Relaxed structures: Pm-3m LaZn(100) on P-6m2 WC(10-11)

4 cells of LaZn(100) on 5 of WC(10-11), with [001] along [10-1-2]; the film is strained by +1.4% and −2.8% in the plane and +1.0% along its normal. The learned potential PET-MAD placed the film on the substrate, for up to three pairs of terminations. DFT then relaxed up to 6 Å on each side of the interface, with the rest of the substrate held and the rest of the film rigid, and the same atoms of each slab alone.

The interface (35 C, 16 La, 35 W and 16 Zn atoms), relaxed in r2SCAN+rVV10:
102
Lattice="0 7.5774 0 -7.2623 3.7887 0 0 0 40.32" pbc="T T F"
C -2.908 2.945 6.733
C -0.003 2.945 6.733
C -4.36 6.734 6.733
C -1.455 6.734 6.733
C -5.812 10.522 6.733
W -1.45 1.397 7.019
W -5.808 5.185 7.019
W -2.903 5.185 7.019
W -7.26 8.974 7.019
W -4.355 8.974 7.019
C -0.001 0.858 8.576
C -4.358 4.646 8.576
C -1.453 4.646 8.576
C -5.81 8.435 8.576
C -2.905 8.435 8.576
W -2.906 3.023 8.868
W -0.001 3.023 8.868
W -4.358 6.812 8.868
W -1.453 6.812 8.868
W -5.81 10.601 8.868
C -4.359 2.513 10.471
C -1.454 2.513 10.471
C -5.811 6.301 10.471
C -2.906 6.301 10.471
C -0.001 6.301 10.471
W 0 0.901 10.775
W -4.357 4.69 10.775
W -1.452 4.69 10.775
W -5.81 8.479 10.775
W -2.905 8.479 10.775
C -5.81 4.182 12.354
C -2.905 4.182 12.354
C 0 4.182 12.354
C -4.357 7.971 12.354
C -1.452 7.97 12.354
W -4.357 2.566 12.668
W -1.452 2.566 12.668
W -5.81 6.355 12.668
W -2.905 6.355 12.668
W 0 6.355 12.668
C -2.904 2.06 14.233
C -7.261 5.851 14.236
C -4.355 5.854 14.247
C -1.452 5.854 14.246
C -5.809 9.638 14.236
W -5.809 4.239 14.542
W -2.903 4.24 14.542
W -7.26 8.027 14.542
W -4.355 8.024 14.546
W -1.453 8.025 14.546
C -4.361 3.731 16.092
C -1.447 3.731 16.095
C -5.803 7.52 16.128
C -0.003 7.519 16.124
C -2.903 7.528 16.151
W -2.903 2.102 16.419
W -7.251 5.9 16.431
W -5.817 9.687 16.43
W -4.35 5.916 16.468
W -1.457 5.917 16.464
C -1.423 1.604 18.03
C -0.02 5.418 18.041
C -4.38 9.177 18.032
C -5.791 5.424 18.051
C -2.903 5.453 18.136
W -4.31 3.749 18.188
W -7.181 3.804 18.247
W -1.502 3.755 18.189
W -5.889 7.598 18.253
W -2.899 7.63 18.286
La -4.666 5.621 20.509
La -1.091 5.622 20.525
La -1.06 1.81 20.689
La -4.69 9.383 20.699
Zn -6.554 3.705 22.57
Zn -2.868 3.772 22.619
Zn -2.883 7.411 22.57
Zn -6.465 7.474 22.575
La -1.085 1.803 24.414
La -4.711 5.582 24.421
La -1.036 5.589 24.409
La -4.68 9.39 24.404
Zn -6.508 3.703 26.274
Zn -2.877 3.703 26.274
Zn -6.508 7.492 26.274
Zn -2.877 7.492 26.274
La -1.062 1.809 28.162
La -4.693 5.598 28.162
La -1.062 5.598 28.162
La -4.693 9.386 28.162
Zn -6.502 3.704 30.046
Zn -2.87 3.704 30.046
Zn -6.502 7.493 30.046
Zn -2.87 7.493 30.046
La -1.059 1.802 31.92
La -4.69 5.59 31.92
La -1.059 5.59 31.92
La -4.69 9.379 31.92
Zn -6.502 3.697 33.613
Zn -2.871 3.697 33.613
Zn -6.502 7.486 33.613
Zn -2.871 7.486 33.613

The strained slab of Pm-3m LaZn(100) alone (16 La and 16 Zn atoms), relaxed in r2SCAN+rVV10:
32
Lattice="0 7.5774 0 -7.2623 3.7887 0 0 0 25.92" pbc="T T F"
La -1.073 1.893 6.595
La -4.694 5.685 6.591
La -1.069 5.682 6.598
La -4.693 9.472 6.592
Zn -6.509 3.79 8.255
Zn -2.885 3.788 8.268
Zn -6.509 7.574 8.255
Zn -2.885 7.576 8.269
La -1.061 1.892 10.163
La -4.695 5.681 10.168
La -1.062 5.681 10.164
La -4.696 9.47 10.166
Zn -6.511 3.787 12.011
Zn -2.88 3.787 12.011
Zn -6.511 7.576 12.011
Zn -2.88 7.576 12.011
La -1.064 1.893 13.898
La -4.696 5.681 13.898
La -1.064 5.681 13.898
La -4.696 9.47 13.898
Zn -6.504 3.788 15.782
Zn -2.873 3.788 15.782
Zn -6.504 7.576 15.782
Zn -2.873 7.576 15.782
La -1.062 1.885 17.657
La -4.693 5.674 17.657
La -1.062 5.674 17.657
La -4.693 9.463 17.657
Zn -6.505 3.781 19.349
Zn -2.874 3.781 19.349
Zn -6.505 7.57 19.349
Zn -2.874 7.57 19.349

The interface (35 C, 16 La, 35 W and 16 Zn atoms), relaxed in r2SCAN+rVV10:
102
Lattice="0 7.5774 0 -7.2623 3.7887 0 0 0 40.32" pbc="T T F"
C -2.908 2.945 7.21
C -0.003 2.945 7.21
C -4.36 6.734 7.21
C -1.455 6.734 7.21
C -5.812 10.522 7.21
W -1.45 1.397 7.496
W -5.808 5.185 7.496
W -2.903 5.185 7.496
W -7.26 8.974 7.496
W -4.355 8.974 7.496
C -0.001 0.858 9.052
C -4.358 4.646 9.052
C -1.453 4.646 9.052
C -5.81 8.435 9.052
C -2.905 8.435 9.052
W -2.906 3.023 9.345
W -0.001 3.023 9.345
W -4.358 6.812 9.345
W -1.453 6.812 9.345
W -5.81 10.601 9.345
C -4.359 2.513 10.948
C -1.454 2.513 10.948
C -5.811 6.301 10.948
C -2.906 6.301 10.948
C -0.001 6.301 10.948
W 0 0.901 11.252
W -4.357 4.69 11.252
W -1.452 4.69 11.252
W -5.81 8.479 11.252
W -2.905 8.479 11.252
C -5.81 4.182 12.831
C -2.905 4.182 12.831
C 0 4.182 12.831
C -4.357 7.971 12.831
C -1.452 7.97 12.831
W -4.357 2.566 13.144
W -1.452 2.566 13.144
W -5.81 6.355 13.144
W -2.905 6.355 13.144
W 0 6.355 13.144
C -2.903 2.06 14.716
C 0.001 2.056 14.715
C -4.357 5.85 14.715
C -1.452 5.848 14.722
C -5.808 9.637 14.722
W -5.809 4.235 15.019
W -2.9 4.237 15.017
W -7.261 8.025 15.02
W -4.359 8.025 15.017
W -1.452 8.023 15.018
C -4.352 3.732 16.6
C -1.451 3.733 16.605
C -5.809 7.522 16.603
C -2.906 7.519 16.601
C -7.261 11.297 16.599
W -2.908 2.115 16.908
W -7.261 5.899 16.901
W -4.351 5.902 16.905
W -1.447 5.894 16.923
W -5.812 9.682 16.922
C -1.453 1.607 18.43
C -5.807 5.394 18.429
C -2.888 5.41 18.509
C -7.26 9.16 18.544
C -4.374 9.195 18.505
W -7.261 3.797 18.723
W -4.356 3.807 18.706
W -2.904 7.593 18.706
W -1.479 3.76 18.761
W -5.777 7.548 18.756
Zn -5.79 9.739 20.349
Zn -1.475 5.952 20.357
Zn -1.352 1.727 20.516
Zn -5.927 5.531 20.519
La -3.853 7.651 21.849
La -3.417 3.847 21.854
La -0.007 3.868 22.238
La -0.001 7.527 22.568
Zn -2.079 1.869 23.976
Zn -5.188 5.664 23.954
Zn -2.136 5.762 23.976
Zn -5.141 9.545 23.991
La -0.007 0.033 25.901
La -3.638 3.822 25.901
La -0.007 3.822 25.901
La -3.638 7.61 25.901
Zn -1.822 1.927 27.789
Zn -5.453 5.716 27.789
Zn -1.822 5.716 27.789
Zn -5.453 9.505 27.789
La -0.007 0.033 29.604
La -3.638 3.821 29.604
La -0.007 3.821 29.604
La -3.638 7.61 29.604
Zn -1.819 1.922 31.556
Zn -5.45 5.711 31.556
Zn -1.819 5.711 31.556
Zn -5.45 9.5 31.556
La -0.006 0.025 33.239
La -3.638 3.813 33.239
La -0.006 3.813 33.239
La -3.638 7.602 33.239

The strained slab of Pm-3m LaZn(100) alone (16 La and 16 Zn atoms), relaxed in r2SCAN+rVV10:
32
Lattice="0 7.5774 0 -7.2623 3.7887 0 0 0 25.92" pbc="T T F"
Zn -1.358 1.452 6.529
Zn -5.992 5.176 6.475
Zn -1.26 6.094 6.473
Zn -5.896 9.826 6.534
La -3.384 3.798 7.715
La -3.872 7.476 7.706
La 0.001 3.743 8.433
La 0 7.533 8.711
Zn -2.197 1.844 9.92
Zn -5.064 9.429 9.914
Zn -5.086 5.639 9.966
Zn -2.176 5.645 9.97
La -3.635 3.747 11.965
La -0.004 3.747 11.965
La -3.635 7.535 11.965
La -0.004 7.535 11.965
Zn -1.819 1.852 13.852
Zn -5.45 5.641 13.852
Zn -1.819 5.641 13.852
Zn -5.45 9.43 13.852
La -3.635 3.746 15.668
La -0.004 3.746 15.668
La -3.635 7.535 15.668
La -0.004 7.535 15.668
Zn -1.816 1.847 17.62
Zn -5.448 5.636 17.62
Zn -1.816 5.636 17.62
Zn -5.448 9.425 17.62
La -3.635 3.738 19.303
La -0.004 3.738 19.303
La -3.635 7.527 19.303
La -0.004 7.527 19.303
